Relaxed structures: I-42m Cu2ZnGeS4(001) on I4/mmm Ba4Sb2O(001)

1 cell of Cu2ZnGeS4(001) on 1 of Ba4Sb2O(001), with [100] along [010]; the film is strained by −0.2% and −0.2% in the plane and +0.3% along its normal. The learned potential PET-MAD placed the film on the substrate, for up to three pairs of terminations. DFT then relaxed up to 6 Å on each side of the interface, with the rest of the substrate held and the rest of the film rigid, and the same atoms of each slab alone.

The interface (12 Ba, 10 Cu, 5 Ge, 3 O, 20 S, 6 Sb and 5 Zn atoms), relaxed in r2SCAN+rVV10:
61
Lattice="5.2513 0 0 0 5.2513 0 0 0 64.8" pbc="T T F"
Ba 0 0.003 6.633
Sb 2.627 2.626 7.2
O 0.005 0.003 9.268
Ba 2.623 0 9.617
Ba 0.003 2.629 9.62
Sb 2.626 2.626 12.254
Ba 0 0 12.854
Ba 2.626 2.626 15.753
Sb 0 0 16.353
Ba 2.626 0 18.861
Ba 0 2.626 18.861
O 2.626 2.626 18.861
Sb 0 0 21.369
Ba 2.626 2.626 21.969
Ba 0 0 24.869
Sb 2.626 2.626 25.468
O 5.247 5.245 27.587
Ba 2.622 0.004 27.903
Ba 0.004 2.62 27.896
Sb 2.67 2.68 30.423
Ba 5.167 5.14 31.499
Cu 2.235 2.051 32.781
S 0.525 2.997 33.904
S 3.278 0.445 33.978
Ge 4.523 1.752 35.319
Zn 1.887 4.325 35.283
S 0.559 0.457 36.644
S 3.242 3.021 36.672
Cu 1.896 1.73 37.956
Cu 4.534 4.371 37.957
S 3.171 0.385 39.263
S 0.63 3.088 39.263
Zn 4.521 1.742 40.61
Ge 1.895 4.367 40.612
S 0.622 0.388 41.96
S 3.171 3.097 41.962
Cu 1.9 1.736 43.264
Cu 4.526 4.363 43.265
S 3.255 0.463 44.571
S 0.545 3.011 44.571
Ge 4.521 1.741 45.92
Zn 1.895 4.368 45.918
S 0.545 0.471 47.27
S 3.247 3.013 47.268
Cu 1.901 1.738 48.573
Cu 4.526 4.361 48.572
S 3.171 0.385 49.879
S 0.63 3.088 49.879
Zn 4.521 1.742 51.226
Ge 1.895 4.367 51.228
S 0.622 0.388 52.576
S 3.171 3.097 52.578
Cu 1.901 1.735 53.869
Cu 4.53 4.36 53.902
S 3.241 0.472 55.182
S 0.565 3.004 55.182
Ge 4.526 1.74 56.538
Zn 1.901 4.366 56.58
S 0.375 0.335 57.916
S 3.435 3.149 57.917
Cu 1.897 1.751 58.181

The strained slab of I-42m Cu2ZnGeS4(001) alone (10 Cu, 5 Ge, 20 S and 5 Zn atoms), relaxed in r2SCAN+rVV10:
40
Lattice="5.2513 0 0 0 5.2513 0 0 0 38.4" pbc="T T F"
Cu 1.902 1.736 6.923
S 3.433 0.328 7.192
S 0.37 3.144 7.192
Zn 1.902 4.361 8.541
Ge 4.528 1.736 8.584
S 0.563 0.466 9.937
S 3.242 3.005 9.936
Cu 1.906 1.733 11.243
Cu 4.531 4.358 11.229
S 3.175 0.38 12.541
S 0.634 3.083 12.541
Zn 4.525 1.737 13.888
Ge 1.899 4.362 13.89
S 0.625 0.383 15.238
S 3.175 3.092 15.24
Cu 1.904 1.731 16.542
Cu 4.53 4.358 16.543
S 3.259 0.458 17.849
S 0.549 3.006 17.849
Ge 4.525 1.737 19.198
Zn 1.899 4.363 19.195
S 0.549 0.466 20.548
S 3.251 3.009 20.546
Cu 4.53 4.357 21.85
Cu 1.905 1.733 21.85
S 3.175 0.38 23.157
S 0.634 3.083 23.157
Zn 4.525 1.737 24.503
Ge 1.899 4.362 24.506
S 0.625 0.383 25.854
S 3.175 3.092 25.856
Cu 1.905 1.73 27.147
Cu 4.534 4.355 27.18
S 3.245 0.467 28.46
S 0.569 3 28.46
Ge 4.53 1.735 29.816
Zn 1.905 4.361 29.857
S 0.379 0.331 31.194
S 3.439 3.144 31.195
Cu 1.901 1.746 31.459
